Relaxed structures from a DFT study of C on O's site next to C on O's site in HfZrO4 (Pc); polar orthorhombic phase, Hf and Zr in alternate (001) planes, on the O site with 2 Hf at 2.12 to 2.24 Å and 2 Zr at 2.15 to 2.26 Å and the O site with 2 Hf at 2.13 to 2.25 Å and 2 Zr at 2.13 to 2.26 Å

They can include metastable forms, forms that only their symmetry keeps from distorting, and reference structures, such as a clean host or a free molecule. Many lattices were held, and may come from another functional. Learned potentials proposed many of the starting structures, and made any amorphous part.

A supercell with the defect (2 C, 24 Hf, 94 O and 24 Zr atoms), relaxed in r2SCAN:
144
Lattice="-5.2731 -10.1022 5.0861 -5.25 5.0511 -10.1482 5.2808 -5.0511 -10.1641" pbc="T T T"
Zr -0.127 -1.176 -17.77
O -1.366 -4.851 -16.547
O -1.391 0.183 -16.473
O -0.69 -2.192 -15.95
Hf -2.43 -6.23 -15.274
Hf 0.207 -3.88 -15.26
Hf -2.424 -1.197 -15.228
O -3.822 -5.312 -13.993
O -1.202 -4.846 -13.993
O -1.144 0.177 -13.951
O -3.72 -0.178 -13.93
O -4.508 -3.009 -13.504
O -4.576 -7.959 -13.4
O -1.965 -7.188 -13.43
O 0.715 -2.875 -13.441
O -1.916 -2.184 -13.414
Zr -2.771 -8.897 -12.691
Zr -5.399 -6.247 -12.691
Zr -0.174 -6.18 -12.688
Zr -2.764 -3.916 -12.728
Zr 2.493 -3.861 -12.698
Zr -0.123 -1.197 -12.687
Zr -2.712 1.195 -12.678
Zr -5.11 -1.367 -12.485
O -4.033 -10.287 -11.402
O -1.42 -9.91 -11.41
O -4.006 -5.246 -11.406
O 1.231 -5.231 -11.403
O -1.401 -4.839 -11.367
O 3.876 -4.841 -11.41
O -1.354 0.191 -11.39
O -3.906 -0.145 -11.338
O -3.414 -2.769 -10.989
O -3.35 -7.899 -10.86
O -5.989 -7.256 -10.865
O -0.732 -7.241 -10.891
O 1.909 -2.858 -10.869
O -0.711 -2.208 -10.851
O -3.314 2.233 -10.872
O -5.979 -2.256 -10.758
Hf -2.45 -11.277 -10.162
Hf -5.016 1.23 -10.161
Hf -5.076 -8.932 -10.148
Hf 0.159 -8.922 -10.14
Hf -2.436 -6.239 -10.131
Hf 2.827 -6.199 -10.144
Hf -5.05 -3.929 -10.114
Hf 0.194 -3.886 -10.119
Hf -2.403 -1.181 -10.128
O -6.458 0.214 -9.015
O -3.814 -10.292 -8.885
O -1.197 -9.92 -8.89
O -3.796 -5.233 -8.87
O 1.447 -5.238 -8.864
O -6.446 -4.868 -8.874
O 4.074 -4.858 -8.885
O -3.811 -0.187 -8.869
O -1.173 0.178 -8.87
O -1.178 -4.864 -8.795
O -7.206 -2.129 -8.361
O -1.933 -12.265 -8.345
O -4.55 -7.931 -8.347
O 0.685 -7.941 -8.322
O -7.18 -7.217 -8.348
O -1.92 -7.234 -8.346
O 3.342 -7.211 -8.343
O -4.52 -2.893 -8.323
O 0.712 -2.876 -8.334
O -1.921 -2.189 -8.324
O -4.551 2.173 -8.349
Zr 2.489 -8.92 -7.662
Zr -5.416 -1.178 -7.667
Zr -0.142 -11.296 -7.631
Zr -2.77 -8.934 -7.622
Zr -0.137 -6.263 -7.552
Zr -5.396 -6.246 -7.597
Zr 2.48 -3.866 -7.584
Zr -8.03 -3.831 -7.615
Zr -0.134 -1.199 -7.578
Zr -2.762 1.181 -7.605
Zr -2.754 -3.88 -7.532
O 1.251 -10.309 -6.371
O -4.022 -10.292 -6.322
O -1.404 -9.932 -6.342
O -9.3 -5.225 -6.32
O -4.042 -5.237 -6.335
O 1.217 -5.243 -6.289
O -6.669 -4.858 -6.332
O -4.032 -0.198 -6.336
O -1.389 0.185 -6.328
O -1.413 -4.88 -6.113
O -6.003 -2.201 -5.854
O -0.717 -12.298 -5.795
O -3.364 -7.9 -5.815
O 1.918 -7.915 -5.83
O -0.738 -7.296 -5.81
O -5.978 -7.246 -5.791
O -8.622 -2.858 -5.782
O 1.882 -2.864 -5.762
O -3.352 2.194 -5.804
O -3.354 -2.851 -5.749
O -0.722 -2.216 -5.75
Hf 0.177 -13.98 -5.076
Hf -2.451 -11.285 -5.069
Hf 0.186 -8.976 -5.117
Hf -5.081 -8.938 -5.065
Hf -7.711 -6.196 -5.066
Hf -5.111 -3.876 -5.112
Hf -2.453 -1.15 -5.066
Hf -2.475 -6.319 -4.994
Hf 0.186 -3.904 -4.968
O -3.828 -10.285 -3.801
O -1.193 -9.951 -3.825
O -9.095 -5.239 -3.796
O -3.845 -5.208 -3.823
O -6.471 -4.849 -3.808
O -3.851 -0.153 -3.816
O -1.192 0.244 -3.819
O -1.946 -12.283 -3.254
O -4.53 -7.898 -3.297
O -1.851 -7.286 -3.302
O -7.192 -7.225 -3.269
O -4.71 -2.794 -3.342
O 0.709 -2.86 -3.236
O -1.996 -2.016 -3.212
C -1.127 -4.744 -3.075
Zr -2.762 -8.918 -2.537
Zr -5.422 -6.226 -2.538
Zr -2.977 -3.693 -2.543
Zr -0.161 -1.145 -2.538
C -1.354 -4.902 -1.739
O -1.394 -9.918 -1.251
O -4.109 -5.201 -1.255
O -4.03 -10.287 -1.242
O -3.363 -7.867 -0.751
O -6.002 -7.248 -0.72
O -0.726 -2.178 -0.704
O -3.399 -2.813 -0.633
Hf -2.433 -6.159 -0.11
Hf -2.458 -11.277 0.004
Hf -5.075 -8.911 -0.001
O -3.833 -5.236 1.232
O -3.826 -10.272 1.27
O -4.571 -7.929 1.808
